Relaxed point defects in Cu4ZnGe2S7 (Cc)

Each is one defect in a periodic cell, named by the atoms that it adds and removes. Nearby atoms may have rearranged, and its site needn't be the most stable one. Unless it was free, the lattice is the bulk crystal's, which may come from another functional.

Zn in place of one S atom (Cu24Ge12S41Zn7, charge -2), loosely relaxed in r2SCAN:
84
Lattice="-0.4346 0 9.6619 8.3063 -9.6439 -0.0083 8.3063 9.6439 -0.0083" pbc="T T T"
Cu 8.321 4.295 0.018
S 2.774 -2.101 0.093
S 11.219 1.111 0.119
Cu 11.734 -1.049 0.647
Cu 11.827 5.462 0.616
S 6.429 -7.474 0.799
S 6.448 -1.024 0.84
S 6.4 5.315 0.822
Cu 3.32 2.26 1.321
Zn 7.08 -5.285 1.406
Zn 7.076 1.203 1.356
Zn 6.96 7.508 1.355
S 1.555 0.987 1.483
S 10.05 4.306 1.478
Ge 10.566 -4.136 1.631
S 9.861 -1.919 1.563
Ge 10.516 2.184 1.922
Ge 2.161 -1.08 1.98
S 5.144 -4.203 2.212
S 13.409 -1.029 2.22
S 5.223 2.171 2.411
Ge 14.031 1.088 2.623
Ge 5.745 -2.093 2.701
Ge 5.729 4.351 2.758
S 8.785 -5.26 2.891
S 8.771 1.201 2.947
S 8.72 7.489 2.89
Cu 9.321 -7.432 3.328
Cu 9.334 5.343 3.356
Cu 9.215 -0.996 3.499
S 3.9 -1.033 3.594
S 12.22 2.169 3.561
S 12.257 -4.296 3.654
S 7.384 -8.498 4.122
Cu 4.492 -5.313 4.144
S 7.381 -2.075 4.237
Cu 12.761 -2.137 4.151
S 7.47 4.388 4.185
Cu 4.447 1.097 4.346
Cu 7.978 8.672 4.715
Cu 8.122 -4.179 4.778
Cu 8.071 2.292 4.846
S 10.962 5.38 4.935
S 10.923 -1.077 4.965
S 2.539 2.102 5.015
Cu 11.617 -5.454 5.537
Cu 3.245 -2.138 5.514
Cu 11.53 1.049 5.451
S 6.227 -5.291 5.607
S 14.492 -2.09 5.63
S 6.274 1.147 5.71
Zn 6.658 -7.551 6.102
S 1.348 -1.096 6.225
Zn 6.805 -1.022 6.224
Zn 6.865 5.373 6.182
S 9.776 -4.286 6.317
S 9.781 2.212 6.322
Ge 10.265 -2.184 6.781
Ge 10.304 4.315 6.763
Ge 1.899 0.965 6.891
S 5.081 4.249 7.001
S 4.915 -2.137 7.079
S 13.136 1.015 7.058
Ge 5.577 -4.269 7.491
Ge 13.774 -1.096 7.499
S 8.317 -7.584 7.626
S 8.559 -1.059 7.747
Ge 5.566 2.096 7.681
S 8.582 5.367 7.757
Cu 9.046 -5.478 8.172
Cu 9.156 1.106 8.209
Cu 9.025 7.575 8.156
S 11.974 -2.207 8.441
S 12.034 4.32 8.384
Zn 3.404 1.659 8.548
Cu 4.274 5.252 8.928
S 7.257 -4.313 9.01
Cu 12.591 2.184 8.973
S 7.136 8.516 9.019
Cu 4.335 -1.459 9.149
S 7.363 2.166 9.075
S 10.963 -5.948 9.307
Cu 7.774 -8.639 9.565
Cu 7.853 -2.193 9.644

Zn in place of one S atom (Cu24Ge12S41Zn7, charge -4), loosely relaxed in r2SCAN:
84
Lattice="-0.4346 0 9.6619 8.3063 -9.6439 -0.0083 8.3063 9.6439 -0.0083" pbc="T T T"
S 11.147 -5.372 0.097
S 11.185 1.019 0.121
Cu 8.321 4.262 0.094
S 2.753 -2.146 0.16
Cu 11.865 5.421 0.612
Cu 11.772 -1.107 0.683
Cu 3.266 2.118 0.658
S 14.7 2.126 0.803
S 6.583 -1.223 0.922
S 6.414 5.229 0.921
Zn 7.06 1.097 1.221
Zn 7.014 -5.296 1.331
Zn 7.001 7.373 1.394
S 9.928 -2.181 1.486
S 1.511 1.031 1.478
S 10.078 4.265 1.538
S 5.042 1.896 1.916
Ge 10.508 2.129 1.916
Ge 10.483 -4.289 1.951
Ge 2.169 -1.029 1.989
S 13.436 -1.09 2.237
S 5.133 -4.247 2.261
Ge 14.031 1.037 2.636
Ge 5.742 -2.145 2.773
S 8.724 -5.35 2.889
S 8.75 1.103 2.879
Ge 5.796 4.034 2.939
S 8.786 7.474 2.909
Cu 9.281 -7.519 3.413
Cu 9.187 -1.126 3.406
Cu 9.634 5.411 3.461
S 12.077 -4.263 3.552
S 3.883 -1.053 3.612
S 12.211 2.108 3.56
S 7.394 -8.607 4.121
Cu 4.507 1.18 4.073
Cu 4.529 -5.41 4.163
Cu 12.696 -2.155 4.175
S 7.774 4.55 4.311
S 7.331 -2.097 4.364
Cu 8.214 2.379 4.733
Cu 7.931 8.573 4.731
Cu 8.071 -4.236 4.816
S 10.867 -1.062 4.949
S 2.595 2.093 4.991
S 11.172 5.481 5.108
S 6.309 -5.522 5.536
Cu 11.591 -5.437 5.49
Cu 11.579 1.019 5.486
S 6.328 1.381 5.501
S 14.443 -2.161 5.636
Cu 3.204 -1.965 5.635
Zn 6.797 -7.629 6.149
Zn 6.68 -0.789 6.235
Zn 6.929 5.317 6.248
S 9.755 -4.286 6.329
S 1.241 -1.015 6.273
S 9.849 2.228 6.31
Ge 10.226 -2.175 6.764
Ge 1.951 1.028 6.939
Ge 10.375 4.323 6.854
S 4.994 4.349 7.039
S 13.21 0.992 7.059
Ge 5.517 -4.048 7.239
S 4.635 -1.145 7.204
Ge 13.788 -1.122 7.501
Ge 5.541 2.186 7.551
S 8.428 -7.51 7.725
S 8.507 -1.071 7.733
S 8.617 5.353 7.843
Cu 9.046 -5.342 8.224
Cu 9.16 1.087 8.156
Cu 9.035 7.573 8.184
S 11.964 -2.185 8.41
Zn 3.807 0.794 8.42
S 12.06 4.258 8.395
S 7.136 -4.412 8.988
Cu 12.558 2.109 8.976
S 7.364 2.172 8.986
Cu 4.306 5.307 9.035
S 7.117 8.478 9.051
Cu 4.351 -1.493 9.366
Cu 7.892 -2.352 9.546
Cu 7.744 -8.677 9.572

Zn in place of one S atom (Cu24Ge12S41Zn7, charge +1, atomic moments summing to 0.7 μB), loosely relaxed in r2SCAN:
84
Lattice="-0.4346 0 9.6619 8.3063 -9.6439 -0.0083 8.3063 9.6439 -0.0083" pbc="T T T"
Cu 8.258 -8.645 0.05
S 11.122 -5.356 0.119
S 11.132 1.073 0.14
S 2.829 -2.155 0.151
Cu 3.49 2.187 0.619
Cu 11.771 -1.029 0.699
Cu 11.762 5.377 0.687
S 6.419 -1.103 0.841
S 6.439 5.347 0.82
S 14.719 2.127 0.85
Zn 6.963 -5.302 1.395
Zn 7.046 1.083 1.366
Zn 7 7.542 1.423
S 9.953 -2.156 1.5
S 1.722 1.019 1.479
S 9.955 4.25 1.511
Ge 10.476 -4.254 1.92
Ge 2.176 -1.106 1.981
Ge 10.484 2.149 1.964
S 5.141 2.204 2.176
S 5.092 -4.247 2.284
S 13.417 -1.033 2.277
Ge 5.731 -2.14 2.707
Ge 14.011 1.083 2.71
Ge 5.771 4.304 2.678
S 8.752 1.074 2.937
S 8.733 -5.288 2.957
S 8.745 7.511 2.963
Cu 9.023 -7.487 3.063
Cu 9.266 -1.116 3.409
Cu 9.274 5.313 3.412
S 12.236 -4.23 3.511
S 3.882 -1.065 3.631
S 12.192 2.149 3.616
Cu 4.7 1.018 4.012
S 7.39 -8.535 4.236
Cu 4.456 -5.347 4.219
S 7.384 -2.091 4.227
Cu 12.77 -2.104 4.218
S 7.391 4.326 4.223
Zn 2.684 2.365 4.593
Cu 8.063 2.22 4.818
Cu 8.031 -4.183 4.862
Cu 8.065 8.648 4.869
S 10.907 -1.078 4.975
S 10.922 5.366 4.973
Cu 11.655 -5.056 5.487
Cu 11.549 1.031 5.529
Cu 3.211 -2.16 5.556
S 6.202 -5.34 5.676
S 14.509 -2.125 5.678
S 6.201 1.095 5.672
Zn 6.771 -1.121 6.246
Zn 6.787 5.319 6.241
Zn 6.799 -7.521 6.279
S 9.742 2.174 6.336
S 9.736 -4.273 6.352
S 1.425 -1.047 6.392
Ge 1.962 1.111 6.719
Ge 10.266 -2.142 6.805
Ge 10.268 4.279 6.788
S 4.889 -2.18 7.108
S 13.204 1.042 7.093
S 4.884 4.238 7.1
Ge 5.496 -4.294 7.533
Ge 13.811 -1.068 7.536
Ge 5.478 2.108 7.551
S 8.513 -7.538 7.818
S 8.53 -1.082 7.773
S 8.535 5.345 7.767
Cu 9.017 -5.355 8.235
Cu 9.057 1.114 8.232
Cu 9.031 7.528 8.263
S 11.98 -2.144 8.438
S 3.683 1.035 8.433
S 11.98 4.274 8.428
Cu 4.244 -1.1 9.047
S 7.175 2.107 9.024
Cu 12.549 2.123 9.032
Cu 4.241 5.345 9.04
S 7.156 -4.326 9.051
S 7.156 8.533 9.07
Cu 7.832 -2.222 9.645
Cu 7.846 4.208 9.642

Zn in place of one Cu atom (Cu23Ge12S42Zn7, charge +1), relaxed in r2SCAN:
84
Lattice="-0.4346 0 9.6619 8.3063 -9.6439 -0.0083 8.3063 9.6439 -0.0083" pbc="T T T"
S 11.153 -5.371 0.116
S 2.845 -2.145 0.13
S 11.156 1.066 0.122
Cu 11.788 -1.047 0.667
Cu 3.503 2.171 0.666
Cu 11.784 5.382 0.664
S 6.446 -7.518 0.817
S 6.438 -1.101 0.818
S 6.439 5.331 0.814
Zn 6.987 -5.309 1.359
Zn 7.03 1.09 1.383
Zn 7.021 7.522 1.378
S 9.98 -2.175 1.498
S 1.688 1.008 1.462
S 9.977 4.255 1.495
Ge 10.54 -4.267 1.929
Ge 10.493 2.148 1.937
Ge 2.205 -1.119 1.974
S 13.44 -1.056 2.248
S 5.142 2.167 2.246
S 5.122 -4.259 2.258
Ge 14.017 1.067 2.643
Ge 5.755 -2.149 2.678
Ge 5.76 4.282 2.678
S 8.754 -5.319 2.914
S 8.77 1.078 2.925
S 8.762 7.502 2.932
Zn 9.294 -7.554 3.366
Cu 9.287 -1.111 3.396
Cu 9.28 5.304 3.397
S 12.231 -4.285 3.569
S 3.917 -1.078 3.587
S 12.224 2.147 3.575
S 7.367 -8.547 4.224
Cu 4.47 -5.349 4.198
S 7.403 -2.093 4.205
Cu 12.777 -2.133 4.192
Cu 4.484 1.072 4.174
S 7.403 4.317 4.207
Cu 8.058 -4.194 4.827
Cu 8.08 2.213 4.809
Cu 8.075 8.635 4.814
S 10.937 -1.066 4.954
S 2.655 2.146 4.993
S 10.933 5.36 4.954
Cu 11.581 -5.357 5.494
Cu 3.27 -2.178 5.51
Cu 11.569 1.049 5.493
S 14.527 -2.121 5.645
S 6.218 1.095 5.643
S 6.221 -5.34 5.654
Zn 6.808 -1.095 6.225
Zn 6.807 5.327 6.216
Zn 6.783 -7.52 6.262
S 9.76 -4.253 6.322
S 1.456 -1.053 6.331
S 9.765 2.172 6.328
Ge 10.283 -2.143 6.774
Ge 1.958 1.038 6.819
Ge 10.278 4.279 6.775
S 4.917 -2.166 7.084
S 13.214 1.039 7.077
S 4.918 4.258 7.081
Ge 5.518 -4.282 7.511
Ge 13.829 -1.076 7.505
Ge 5.54 2.147 7.504
S 8.554 -7.501 7.768
S 8.555 -1.081 7.76
S 8.549 5.349 7.757
Cu 9.065 -5.302 8.225
Cu 9.068 1.113 8.226
Cu 9.066 7.538 8.224
S 12.003 -2.147 8.404
S 3.698 1.069 8.402
S 12.003 4.286 8.405
S 7.183 -4.32 9.026
Cu 4.256 -1.085 9.027
S 7.185 2.102 9.033
Cu 12.56 2.135 9.011
Cu 4.256 5.344 9.018
S 7.184 8.524 9.03
Cu 7.833 -8.652 9.627
Cu 7.859 -2.218 9.64
Cu 7.857 4.208 9.638

Zn in place of one Ge atom (Cu24Ge11S42Zn7, charge -2), loosely relaxed in r2SCAN:
84
Lattice="-0.4346 0 9.6619 8.3063 -9.6439 -0.0083 8.3063 9.6439 -0.0083" pbc="T T T"
S 11.162 -5.354 0.114
S 2.836 -2.176 0.131
S 11.182 1.073 0.121
Cu 11.786 -1.041 0.681
Cu 3.473 2.169 0.663
Cu 11.802 5.365 0.669
S 6.43 -1.081 0.825
S 14.754 2.112 0.811
S 6.437 5.338 0.815
Zn 7.027 -5.334 1.386
Zn 7.059 1.152 1.362
Zn 7.024 7.517 1.384
S 9.976 -2.176 1.495
S 1.668 1.023 1.515
S 9.991 4.259 1.502
Ge 10.507 -4.287 1.934
Ge 2.198 -1.083 1.946
Ge 10.49 2.144 1.93
S 13.445 -1.043 2.249
S 5.124 2.173 2.24
S 5.142 -4.269 2.254
Ge 5.749 -2.14 2.671
Ge 14.052 1.076 2.68
Ge 5.749 4.274 2.674
S 8.774 -5.367 2.915
S 8.791 1.078 2.938
S 8.765 7.505 2.926
Cu 9.319 -7.559 3.419
Cu 9.273 -1.119 3.398
Cu 9.278 5.309 3.399
S 12.215 -4.283 3.56
S 3.91 -1.077 3.574
S 12.223 2.138 3.576
S 7.411 -8.518 4.198
Cu 4.47 -5.353 4.194
S 7.4 -2.141 4.194
Cu 12.777 -2.136 4.191
Cu 4.483 1.064 4.177
S 7.396 4.331 4.206
Cu 8.075 -4.23 4.802
Cu 8.063 2.212 4.815
Cu 8.08 8.663 4.801
S 10.929 -1.074 4.961
S 2.639 2.142 4.991
S 10.937 5.364 4.957
Cu 11.587 -5.358 5.489
Cu 3.27 -2.163 5.516
Cu 11.563 1.046 5.502
S 14.54 -2.102 5.634
S 6.244 1.066 5.585
S 6.222 -5.347 5.651
Zn 6.82 -7.539 6.226
Zn 6.799 -1.028 6.178
Zn 6.733 5.3 6.244
S 9.752 -4.259 6.32
S 1.451 -1.031 6.325
S 9.76 2.171 6.331
Ge 10.261 -2.153 6.784
Ge 2.037 1.059 6.846
Ge 10.26 4.278 6.772
S 4.932 -2.169 7.082
S 13.227 1.047 7.069
S 4.893 4.328 7.073
Ge 5.529 -4.275 7.505
Ge 13.825 -1.079 7.493
Zn 5.539 2.16 7.485
S 8.547 -7.518 7.753
S 8.548 -1.072 7.755
S 8.544 5.344 7.759
Cu 9.069 -5.32 8.226
Cu 9.061 1.118 8.243
Cu 9.068 7.537 8.211
S 11.99 -2.118 8.41
S 3.654 1.043 8.417
S 12.01 4.289 8.396
S 7.185 -4.327 9.034
Cu 4.243 -1.089 9.024
Cu 12.577 2.145 9.006
Cu 4.261 5.36 8.996
S 7.179 8.529 9.028
S 7.209 2.086 9.073
Cu 7.87 -8.659 9.638
Cu 7.847 -2.209 9.639
Cu 7.848 4.181 9.642

Zn in place of one Ge atom (Cu24Ge11S42Zn7, charge -1, atomic moments summing to 0.9 μB), loosely relaxed in r2SCAN:
84
Lattice="-0.4346 0 9.6619 8.3063 -9.6439 -0.0083 8.3063 9.6439 -0.0083" pbc="T T T"
S 11.161 -5.352 0.117
S 2.833 -2.171 0.134
S 11.181 1.076 0.117
Cu 11.785 -1.039 0.674
Cu 3.467 2.173 0.661
Cu 11.801 5.37 0.668
S 6.431 -1.079 0.824
S 14.753 2.113 0.808
S 6.437 5.332 0.813
Zn 7.022 -5.333 1.383
Zn 7.058 1.151 1.368
Zn 7.025 7.519 1.381
S 9.977 -2.174 1.492
S 1.665 1.027 1.518
S 9.995 4.256 1.502
Ge 10.507 -4.286 1.938
Ge 10.495 2.137 1.936
Ge 2.194 -1.081 1.952
S 13.444 -1.045 2.244
S 5.121 2.169 2.239
S 5.14 -4.262 2.253
Ge 5.75 -2.135 2.675
Ge 14.056 1.074 2.675
Ge 5.751 4.267 2.675
S 8.772 -5.365 2.915
S 8.791 1.078 2.94
S 8.762 7.501 2.928
Cu 9.321 -7.548 3.419
Cu 9.274 -1.116 3.395
Cu 9.277 5.309 3.397
S 12.219 -4.287 3.56
S 3.906 -1.073 3.578
S 12.226 2.139 3.572
S 7.412 -8.52 4.198
Cu 4.471 -5.352 4.191
S 7.404 -2.138 4.194
Cu 12.778 -2.137 4.188
Cu 4.479 1.068 4.184
S 7.399 4.329 4.208
Cu 8.075 -4.226 4.799
Cu 8.059 2.213 4.813
Cu 8.077 8.664 4.802
S 10.931 -1.074 4.957
S 2.634 2.145 4.995
S 10.935 5.357 4.957
Cu 11.584 -5.363 5.506
Cu 3.264 -2.171 5.513
Cu 11.565 1.045 5.498
S 14.539 -2.104 5.631
S 6.242 1.071 5.588
S 6.221 -5.347 5.65
Zn 6.817 -7.539 6.225
Zn 6.791 -1.031 6.175
Zn 6.732 5.305 6.239
S 9.746 -4.258 6.322
S 1.452 -1.032 6.323
S 9.761 2.169 6.327
Ge 10.27 -2.148 6.782
Ge 10.27 4.275 6.777
Ge 2.034 1.059 6.856
S 4.926 -2.168 7.081
S 13.226 1.045 7.068
S 4.895 4.321 7.076
Ge 5.532 -4.274 7.503
Ge 13.831 -1.076 7.49
Zn 5.542 2.15 7.498
S 8.546 -7.517 7.756
S 8.543 -1.071 7.751
S 8.545 5.344 7.755
Cu 9.067 -5.324 8.226
Cu 9.056 1.113 8.238
Cu 9.073 7.529 8.205
S 11.994 -2.122 8.407
S 3.654 1.042 8.423
S 12.014 4.29 8.397
S 7.188 -4.323 9.033
Cu 4.242 -1.093 9.025
Cu 12.577 2.146 9.004
Cu 4.26 5.361 8.993
S 7.183 8.526 9.026
S 7.218 2.093 9.077
Cu 7.867 -8.663 9.64
Cu 7.845 -2.209 9.636
Cu 7.857 4.185 9.641

Ge in place of one S atom (Cu24Ge13S41Zn6, charge -2), loosely relaxed in r2SCAN:
84
Lattice="-0.4346 0 9.6619 8.3063 -9.6439 -0.0083 8.3063 9.6439 -0.0083" pbc="T T T"
S 11.161 -5.374 0.134
S 11.171 1.072 0.102
S 2.809 -2.195 0.153
Cu 11.782 -1.047 0.656
Cu 11.82 5.364 0.656
S 14.746 2.123 0.787
Cu 3.441 2.228 0.813
S 6.431 5.332 0.821
S 6.459 -1.126 0.871
Zn 6.993 1.134 1.326
Zn 7.026 -5.316 1.354
Zn 7.024 7.524 1.367
S 9.962 -2.131 1.507
S 1.611 1.033 1.526
S 10 4.244 1.492
Ge 10.496 -4.247 1.918
Ge 10.487 2.131 1.924
Ge 2.19 -1.061 1.955
S 5.145 -4.257 2.247
S 13.439 -1.046 2.223
S 5.142 2.189 2.309
Ge 14.047 1.077 2.648
Ge 5.75 -2.142 2.723
Ge 5.753 4.295 2.705
S 8.762 -5.328 2.9
S 8.75 1.082 2.897
S 8.762 7.492 2.908
Cu 9.288 -7.514 3.403
Cu 9.24 -1.108 3.418
Cu 9.338 5.321 3.388
S 12.213 -4.285 3.57
S 3.913 -1.055 3.599
S 12.204 2.128 3.558
S 7.396 -8.537 4.156
Cu 4.473 -5.361 4.166
Cu 12.764 -2.134 4.163
S 7.445 4.373 4.195
S 7.384 -2.117 4.271
Cu 4.48 1.095 4.251
Cu 8.084 -4.229 4.812
Cu 8.115 2.264 4.774
Cu 8.028 8.651 4.754
S 10.918 -1.078 4.952
S 2.597 2.134 4.968
S 10.975 5.388 4.962
Cu 11.592 -5.413 5.506
Cu 11.558 1.036 5.488
S 6.244 -5.403 5.577
Cu 3.248 -2.117 5.553
S 14.51 -2.109 5.623
S 6.297 1.157 5.625
Zn 6.805 -7.573 6.188
Zn 6.748 -1.019 6.242
Zn 6.82 5.342 6.216
S 9.77 -4.278 6.331
S 1.383 -1.014 6.267
S 9.776 2.196 6.314
Ge 10.259 -2.167 6.774
Ge 10.302 4.301 6.776
Ge 2.083 1.051 6.885
S 4.975 4.286 7.047
S 4.894 -2.134 7.137
S 13.208 1.028 7.055
Ge 5.555 -4.278 7.426
Ge 13.82 -1.084 7.494
Ge 5.443 2.086 7.559
S 8.5 -7.524 7.7
S 8.545 -1.073 7.756
S 8.573 5.372 7.754
Cu 9.068 -5.364 8.231
Cu 9.079 1.118 8.205
Cu 9.091 7.584 8.18
S 11.991 -2.156 8.403
S 12.022 4.29 8.381
Ge 3.684 0.955 8.66
S 7.189 -4.329 9.006
S 7.229 2.132 9.026
Cu 12.573 2.141 8.987
Cu 4.261 5.317 8.987
S 7.178 8.525 9.015
Cu 4.287 -1.228 9.089
Cu 7.86 -8.645 9.593
Cu 7.855 -2.225 9.63
Cu 7.866 4.233 9.638

Ge in place of one S atom (Cu24Ge13S41Zn6, charge -1, atomic moments summing to 0.7 μB), relaxed in r2SCAN:
84
Lattice="-0.4346 0 9.6619 8.3063 -9.6439 -0.0083 8.3063 9.6439 -0.0083" pbc="T T T"
S 11.167 -5.377 0.12
S 2.791 -2.186 0.141
S 11.172 1.074 0.105
Cu 11.788 -1.043 0.654
Cu 11.816 5.374 0.655
S 14.743 2.125 0.785
S 6.433 5.335 0.814
S 6.482 -1.117 0.867
Cu 3.41 2.224 0.886
Zn 7.029 1.147 1.33
Zn 7.02 -5.321 1.358
Zn 7.015 7.53 1.365
S 9.988 -2.165 1.497
S 1.593 1.018 1.518
S 10 4.258 1.487
Ge 10.508 -4.274 1.935
Ge 10.498 2.145 1.923
Ge 2.184 -1.072 1.965
S 5.145 -4.253 2.247
S 13.44 -1.037 2.224
S 5.161 2.181 2.319
Ge 14.043 1.082 2.647
Ge 5.754 -2.139 2.718
Ge 5.761 4.303 2.695
S 8.76 -5.333 2.902
S 8.771 1.081 2.901
S 8.753 7.501 2.911
Cu 9.272 -7.519 3.4
Cu 9.264 -1.117 3.399
Cu 9.319 5.326 3.383
S 12.221 -4.284 3.572
S 3.916 -1.053 3.591
S 12.211 2.135 3.56
S 7.382 -8.522 4.173
Cu 4.473 -5.357 4.168
Cu 12.77 -2.131 4.161
S 7.436 4.358 4.195
S 7.398 -2.108 4.25
Cu 4.473 1.093 4.266
Cu 8.085 -4.22 4.812
Cu 8.106 2.25 4.781
Cu 8.033 8.66 4.764
S 10.928 -1.074 4.947
S 10.961 5.379 4.948
S 2.59 2.136 4.964
Cu 11.592 -5.415 5.502
Cu 3.23 -2.132 5.525
Cu 11.561 1.039 5.483
S 6.219 -5.34 5.623
S 14.515 -2.108 5.62
S 6.279 1.144 5.646
Zn 6.787 -7.543 6.196
Zn 6.781 -1.031 6.231
Zn 6.814 5.343 6.212
S 9.776 -4.27 6.324
S 1.393 -1.019 6.279
S 9.777 2.193 6.31
Ge 10.272 -2.159 6.768
Ge 10.29 4.298 6.762
Ge 2.046 1.057 6.869
S 4.905 -2.162 7.089
S 13.206 1.033 7.053
S 4.966 4.275 7.05
Ge 5.544 -4.285 7.486
Ge 13.82 -1.079 7.485
Ge 5.462 2.099 7.564
S 8.497 -7.512 7.706
S 8.565 5.362 7.749
S 8.554 -1.074 7.755
Cu 9.076 -5.353 8.218
Cu 9.09 1.117 8.199
Cu 9.065 7.563 8.173
S 11.995 -2.148 8.398
S 12.019 4.291 8.384
Ge 3.662 0.942 8.677
S 7.201 -4.325 9.011
S 7.242 2.134 9.02
Cu 12.569 2.141 8.983
Cu 4.266 5.328 8.982
S 7.169 8.524 9.012
Cu 4.299 -1.299 9.103
Cu 7.84 -8.648 9.586
Cu 7.878 -2.227 9.632
Cu 7.868 4.234 9.637

Ge in place of one Cu atom (Cu23Ge13S42Zn6, charge +3), loosely relaxed in r2SCAN:
84
Lattice="-0.4346 0 9.6619 8.3063 -9.6439 -0.0083 8.3063 9.6439 -0.0083" pbc="T T T"
S 11.159 -5.362 0.1
S 2.833 -2.113 0.131
S 11.155 1.061 0.123
Cu 11.778 -1.048 0.676
Cu 3.491 2.189 0.661
Cu 11.773 5.4 0.659
S 6.45 -1.105 0.817
S 14.743 2.126 0.789
S 6.447 5.326 0.801
Zn 6.915 -5.307 1.33
Zn 7.039 1.088 1.373
Zn 7.03 7.512 1.364
S 9.965 -2.174 1.509
S 1.67 1.031 1.496
S 9.974 4.261 1.491
Ge 10.631 -4.228 1.907
Ge 10.482 2.154 1.932
Ge 2.224 -1.195 2.031
S 13.446 -1.068 2.247
S 5.141 2.166 2.232
S 5.104 -4.249 2.268
Ge 13.95 1.068 2.587
Ge 5.771 -2.149 2.673
Ge 5.78 4.278 2.666
S 8.759 -5.355 2.928
S 8.767 1.08 2.923
S 8.75 7.487 2.952
Ge 9.268 -7.545 3.373
Cu 9.295 -1.094 3.404
Cu 9.28 5.283 3.405
S 12.259 -4.271 3.569
S 3.922 -1.085 3.61
S 12.218 2.149 3.585
S 7.391 -8.541 4.227
Cu 4.467 -5.357 4.201
S 7.424 -2.113 4.195
Cu 12.791 -2.119 4.203
Cu 4.479 1.087 4.163
S 7.403 4.307 4.204
Cu 8.056 -4.208 4.822
Cu 8.072 2.204 4.812
Cu 8.074 8.651 4.819
S 2.643 2.163 4.949
S 10.947 -1.065 4.953
S 10.934 5.352 4.953
Cu 11.581 -5.357 5.484
Cu 3.283 -2.202 5.525
Cu 11.556 1.051 5.492
S 6.202 1.085 5.638
S 6.216 -5.331 5.658
S 14.536 -2.105 5.653
Zn 6.824 -1.109 6.222
Zn 6.806 5.329 6.205
Zn 6.776 -7.469 6.328
S 9.767 -4.247 6.317
S 1.466 -1.069 6.326
S 9.759 2.165 6.326
Ge 10.288 -2.131 6.771
Ge 10.269 4.271 6.769
Ge 1.935 1.003 6.863
S 4.926 -2.161 7.088
S 13.22 1.041 7.06
S 4.909 4.244 7.064
Ge 5.508 -4.277 7.521
Ge 13.83 -1.069 7.516
Ge 5.549 2.141 7.505
S 8.571 -7.48 7.793
S 8.561 -1.084 7.761
S 8.542 5.344 7.752
Cu 9.069 -5.272 8.219
Cu 9.073 1.108 8.223
Cu 9.064 7.518 8.215
S 12.006 -2.149 8.405
S 3.687 1.057 8.414
S 11.991 4.295 8.407
S 7.182 -4.325 9.034
Cu 4.269 -1.097 9.036
S 7.192 2.1 9.022
Cu 12.543 2.138 8.98
Cu 4.271 5.336 9
S 7.199 8.535 9.033
Cu 7.823 -8.637 9.649
Cu 7.865 -2.22 9.635
Cu 7.862 4.202 9.633

Ge in place of one Cu atom (Cu23Ge13S42Zn6, charge +1), relaxed in r2SCAN:
84
Lattice="-0.4346 0 9.6619 8.3063 -9.6439 -0.0083 8.3063 9.6439 -0.0083" pbc="T T T"
S 11.136 -5.363 0.134
S 2.886 -2.248 0.081
S 11.153 1.092 0.119
Cu 11.804 -1.016 0.63
Cu 3.539 2.202 0.688
Cu 11.791 5.303 0.655
S 6.467 -7.53 0.847
S 6.447 -1.105 0.829
S 6.433 5.326 0.833
S 1.768 0.86 1.219
Zn 6.93 -5.285 1.331
Zn 7.021 1.092 1.39
Zn 7.024 7.522 1.372
S 9.997 -2.103 1.467
S 9.96 4.251 1.502
Ge 10.527 -4.192 1.913
Ge 2.241 -1.197 1.902
Ge 10.477 2.15 1.941
S 13.43 -1.069 2.225
S 5.094 -4.259 2.274
S 5.138 2.166 2.281
Ge 5.751 -2.151 2.684
Ge 13.968 1.052 2.654
Ge 5.745 4.29 2.7
S 8.672 -5.066 2.872
S 8.761 1.082 2.927
S 8.774 7.507 2.914
Ge 9.321 -7.535 3.29
Cu 9.292 -1.104 3.387
Cu 9.275 5.31 3.401
S 12.203 -4.289 3.582
S 3.905 -1.086 3.57
S 12.194 2.149 3.58
Cu 4.461 -5.353 4.207
S 7.396 -2.05 4.21
Cu 12.778 -2.14 4.176
Cu 4.511 1.036 4.195
S 7.402 4.321 4.214
S 7.233 -8.612 4.282
Cu 8.089 2.223 4.808
Cu 8.091 8.626 4.81
Cu 8.049 -4.135 4.874
S 10.94 -1.071 4.946
S 10.928 5.363 4.959
S 2.778 2.145 5.132
Cu 11.583 -5.323 5.539
Cu 3.265 -2.172 5.503
Cu 11.563 1.041 5.498
S 6.224 -5.327 5.644
S 6.221 7.501 5.639
S 6.251 1.098 5.661
Zn 6.816 -1.089 6.241
Zn 6.819 5.318 6.229
Zn 6.742 -7.501 6.287
S 9.755 -4.241 6.343
S 1.46 -1.041 6.337
S 9.766 2.167 6.328
Ge 10.286 -2.131 6.774
Ge 10.283 4.27 6.774
Ge 1.988 1.035 6.882
S 4.918 -2.161 7.068
S 13.192 1.026 7.098
S 4.934 4.268 7.112
Ge 5.515 -4.275 7.497
Ge 13.829 -1.091 7.486
Ge 5.543 2.145 7.511
S 8.546 -7.484 7.755
S 8.563 -1.069 7.763
S 8.557 5.328 7.765
Cu 9.057 -5.296 8.238
Cu 9.065 1.124 8.228
Cu 9.079 7.514 8.211
S 12.005 -2.154 8.397
S 3.74 1.045 8.448
S 12.023 4.255 8.387
S 7.17 -4.308 9.017
Cu 4.277 -1.12 9.031
S 7.182 2.095 9.044
Cu 12.584 2.121 9.039
Cu 4.248 5.342 9.042
S 7.184 8.496 9.007
Cu 7.797 -8.668 9.566
Cu 7.863 -2.21 9.631
Cu 7.845 4.2 9.643
